Relaxed point defects in AlFe6Co (R3m)

Each is one defect in a periodic cell, named by the atoms that it adds and removes. Nearby atoms may have rearranged, and its site needn't be the most stable one. Unless it was free, the lattice is the bulk crystal's, which may come from another functional.

One Fe vacancy (Al11Co11Fe65, net moment 185 μB), relaxed in r2SCAN:
87
Lattice="8.0817 -6.9989 0 -8.0817 -2.333 6.6472 -2.0204 -8.1654 -6.6472" pbc="T T T"
Co -0.026 -9.315 -5.78
Co 1.986 -12.815 -5.733
Fe 4.037 -13.994 -5.079
Fe 2.009 -10.493 -5.049
Fe 2.031 -15.156 -4.111
Fe -0.009 -11.66 -4.087
Fe 4.033 -11.676 -4.109
Fe -2.035 -8.152 -4.108
Fe 2.016 -8.169 -4.105
Fe 4.04 -9.34 -3.352
Fe 2.006 -12.832 -3.328
Fe -4.043 -9.331 -3.329
Fe -0.012 -9.325 -3.345
Fe -2.02 -5.82 -3.325
Fe -0.025 -14.014 -2.512
Fe -2.022 -10.498 -2.524
Fe 2.014 -10.497 -2.53
Fe 6.066 -10.469 -2.513
Fe -4.046 -6.994 -2.529
Fe 0 -6.993 -2.524
Fe -4.043 -11.665 -1.592
Fe -0.009 -11.671 -1.585
Fe 4.042 -11.654 -1.593
Fe -6.071 -8.172 -1.591
Fe -2.022 -8.162 -1.586
Fe 2.018 -8.166 -1.597
Fe 6.065 -8.062 -1.571
Fe 0.01 -4.655 -1.583
Fe -2.043 -12.873 -0.919
Fe 2.02 -12.834 -0.922
Fe -8.128 -9.333 -0.931
Fe -4.044 -9.337 -0.922
Fe 0.001 -9.331 -0.928
Fe 4.068 -9.292 -0.932
Fe -2.017 -5.825 -0.924
Fe 2.066 -5.827 -0.922
Fe -0.019 -2.292 -0.925
Al -4.045 -14.122 -0.004
Al 0.002 -14 0.036
Al -6.073 -10.51 0.014
Al -2.021 -10.511 0.026
Al 2.032 -10.489 0.018
Al -4.037 -7.003 0.025
Al 0.011 -6.994 0.026
Al 4.15 -6.936 -0.007
Al 7.974 -6.935 -0.002
Al -2.018 -3.498 0.031
Al 2.007 -3.488 0.031
Co -1.997 -15.145 0.918
Co -4.045 -11.695 0.865
Co 0.006 -11.666 0.881
Co -6.06 -8.173 0.876
Co -2.015 -8.17 0.894
Co 6.061 -8.193 0.914
Co 2.047 -8.149 0.863
Co -4.04 -4.667 0.876
Co 0.002 -4.664 0.882
Fe -2.021 -12.825 1.608
Fe -8.082 -9.332 1.601
Fe -4.035 -9.343 1.597
Fe 0.008 -9.328 1.597
Fe 4.041 -9.332 1.598
Fe -6.053 -5.838 1.604
Fe -2.018 -5.839 1.602
Fe 2.014 -5.834 1.607
Fe 0 -2.329 1.604
Fe 2.029 -10.501 2.546
Fe -2.014 -10.485 2.562
Fe -8.076 -6.996 2.564
Fe -4.023 -7.014 2.561
Fe -0.011 -7.008 2.563
Fe -2.02 -3.499 2.554
Fe 0.014 -11.67 3.307
Fe -6.061 -8.167 3.305
Fe 2.031 -8.164 3.295
Fe -4.039 -4.669 3.303
Fe 0 -4.666 3.309
Fe -2.016 -8.17 3.376
Fe -4.07 -9.354 4.094
Fe 0.041 -9.352 4.098
Fe -6.036 -5.847 4.132
Fe -2.02 -5.801 4.097
Fe -4.043 -2.337 4.115
Fe -3.951 -7.053 5.076
Fe -0.09 -7.051 5.079
Fe -6.049 -3.509 5.055
Fe -4.024 -4.709 5.722

One Co vacancy (Al11Co10Fe66, net moment 185.5 μB), relaxed in r2SCAN:
87
Lattice="8.0817 -6.9989 0 -8.0817 -2.333 6.6472 -2.0204 -8.1654 -6.6472" pbc="T T T"
Al -2.024 -8.163 -6.614
Co 2.022 -12.833 -5.767
Co 0.001 -9.332 -5.768
Fe 4.043 -14 -5.051
Fe 2.027 -10.496 -5.05
Fe 2.019 -15.168 -4.098
Fe 0.006 -11.668 -4.093
Fe 4.042 -11.664 -4.1
Fe -2.018 -8.168 -4.088
Fe 2.034 -8.158 -4.101
Fe -4.043 -9.341 -3.352
Fe 2.031 -12.839 -3.338
Fe 0.01 -9.333 -3.349
Fe 4.039 -9.333 -3.343
Fe -2.019 -5.831 -3.35
Fe 0.004 -13.994 -2.52
Fe -2.015 -10.489 -2.502
Fe 2.026 -10.503 -2.531
Fe 6.061 -10.499 -2.528
Fe -4.028 -7.01 -2.508
Fe -0.011 -7.007 -2.502
Fe -2.022 -15.152 -1.589
Fe -4.046 -11.674 -1.597
Fe 0.017 -11.672 -1.592
Fe 4.04 -11.662 -1.598
Fe -6.066 -8.169 -1.595
Fe -2.019 -8.167 -1.565
Fe 2.031 -8.167 -1.596
Fe 6.059 -8.164 -1.594
Fe -0.001 -4.66 -1.592
Fe -4.063 -9.349 -0.958
Fe 0.029 -9.346 -0.955
Fe -2.022 -5.808 -0.955
Fe -2.016 -12.798 -0.912
Fe 2.048 -12.848 -0.914
Fe -8.085 -9.327 -0.922
Fe 4.04 -9.334 -0.925
Fe 1.992 -5.849 -0.911
Fe -0.001 -2.331 -0.92
Al -4.039 -13.992 0.024
Al 0.007 -13.99 0.033
Al -6.065 -10.499 0.026
Al 2.029 -10.508 0.027
Al 4.036 -7.002 0.024
Al -2.022 -3.498 0.028
Al 2.014 -3.506 0.033
Al -2.018 -10.384 0.062
Al -3.947 -7.057 0.059
Al -0.099 -7.055 0.064
Co -2.018 -15.16 0.877
Co -4.023 -11.644 0.874
Co -0.014 -11.643 0.879
Co -6.038 -8.16 0.882
Co 1.994 -8.163 0.877
Co 6.059 -8.169 0.879
Co -4.036 -4.692 0.878
Co -0.011 -4.691 0.884
Fe -2.019 -12.829 1.599
Fe -8.076 -9.328 1.606
Fe -3.995 -9.304 1.598
Fe -0.047 -9.302 1.6
Fe 4.033 -9.338 1.596
Fe -2.024 -5.886 1.6
Fe -6.069 -5.828 1.6
Fe 2.021 -5.833 1.602
Fe -0.001 -2.341 1.607
Fe 2.007 -10.491 2.548
Fe -2.025 -3.516 2.547
Fe -2.02 -10.526 2.57
Fe -8.081 -6.995 2.554
Fe -4.075 -6.983 2.571
Fe 0.025 -6.979 2.573
Fe -2.024 -8.163 3.223
Fe 0.002 -11.662 3.309
Fe -6.073 -8.17 3.315
Fe 2.021 -8.165 3.308
Fe -4.05 -4.662 3.306
Fe 0.001 -4.656 3.316
Fe -4.034 -9.324 4.113
Fe -0.013 -9.319 4.118
Fe -6.068 -5.831 4.127
Fe -2.026 -5.843 4.114
Fe -4.045 -2.335 4.117
Fe -4.051 -7.003 5.058
Fe -6.068 -3.495 5.055
Fe -2.022 -8.163 5.695
Fe -4.047 -4.666 5.721

One Al vacancy (Al10Co11Fe66, net moment 188.1 μB), relaxed in r2SCAN:
87
Lattice="8.0817 -6.9989 0 -8.0817 -2.333 6.6472 -2.0204 -8.1654 -6.6472" pbc="T T T"
Co 1.994 -12.817 -5.782
Co -0.017 -9.299 -5.756
Fe 2.014 -10.498 -5.051
Fe 4.015 -13.984 -5.039
Fe 2.005 -15.165 -4.087
Fe -0.017 -11.651 -4.112
Fe 4.027 -11.661 -4.106
Fe -2.032 -8.169 -4.131
Fe 2.021 -8.166 -4.088
Fe -2.028 -5.839 -3.358
Fe 2.002 -12.825 -3.345
Fe -4.057 -9.332 -3.34
Fe -0.008 -9.319 -3.337
Fe 4.036 -9.333 -3.343
Fe 6.028 -10.529 -2.557
Fe -0.007 -13.996 -2.524
Fe -2.031 -10.488 -2.533
Fe 2.01 -10.492 -2.53
Fe -4.054 -6.999 -2.529
Fe 0 -6.972 -2.513
Fe -2.027 -15.145 -1.598
Fe -4.056 -11.67 -1.596
Fe -0.006 -11.66 -1.588
Fe 4.032 -11.664 -1.598
Fe -6.085 -8.178 -1.586
Fe -2.025 -8.154 -1.602
Fe 2.03 -8.157 -1.583
Fe 6.144 -8.231 -1.582
Fe 0.003 -4.567 -1.572
Fe -2.03 -12.829 -0.921
Fe 2.016 -12.834 -0.93
Fe -8.135 -9.374 -0.884
Fe -4.051 -9.333 -0.931
Fe 0 -9.324 -0.93
Fe 4.087 -9.327 -0.919
Fe -1.998 -5.794 -0.938
Fe 2.005 -5.794 -0.925
Al -4.056 -14 0.013
Al -0.01 -14.002 0.028
Al -6.07 -10.505 0.031
Al -2.021 -10.499 0.023
Al 2.032 -10.491 0.021
Al -4.035 -6.992 0.018
Al 0 -7.001 0.029
Al 4.031 -6.994 0.031
Al -1.914 -3.439 -0.011
Al 1.913 -3.438 -0.005
Fe -0.007 -0.084 -0.001
Co -2.031 -15.211 0.854
Co -4.045 -11.668 0.873
Co 0.003 -11.665 0.895
Co -6.063 -8.168 0.878
Co -2.023 -8.168 0.878
Co 2.019 -8.166 0.886
Co 6.061 -8.136 0.889
Co -4.017 -4.651 0.862
Co -0.002 -4.698 0.909
Fe -2.02 -12.84 1.594
Fe -8.079 -9.316 1.616
Fe -4.038 -9.338 1.601
Fe -0.001 -9.339 1.612
Fe 4.034 -9.335 1.603
Fe -6.055 -5.831 1.595
Fe -2.022 -5.836 1.596
Fe 2.017 -5.831 1.604
Fe -0.006 -2.335 1.554
Fe -4.031 -7.006 2.546
Fe -2.015 -3.492 2.531
Fe -2.006 -10.517 2.559
Fe 2.01 -10.509 2.56
Fe -8.078 -6.982 2.562
Fe -0.001 -7.001 2.554
Fe -6.049 -8.173 3.308
Fe -2.017 -8.176 3.312
Fe 2.014 -8.171 3.319
Fe -4.032 -4.667 3.294
Fe -0.005 -4.66 3.314
Fe 0.003 -11.678 3.382
Fe -4.021 -9.346 4.13
Fe -0.003 -9.309 4.134
Fe -6.019 -5.862 4.096
Fe -2.023 -5.837 4.113
Fe -4.063 -2.348 4.129
Fe -4.021 -7.014 5.056
Fe -6.148 -3.563 5.067
Fe -4.092 -4.672 5.718
Fe -1.982 -8.209 5.756
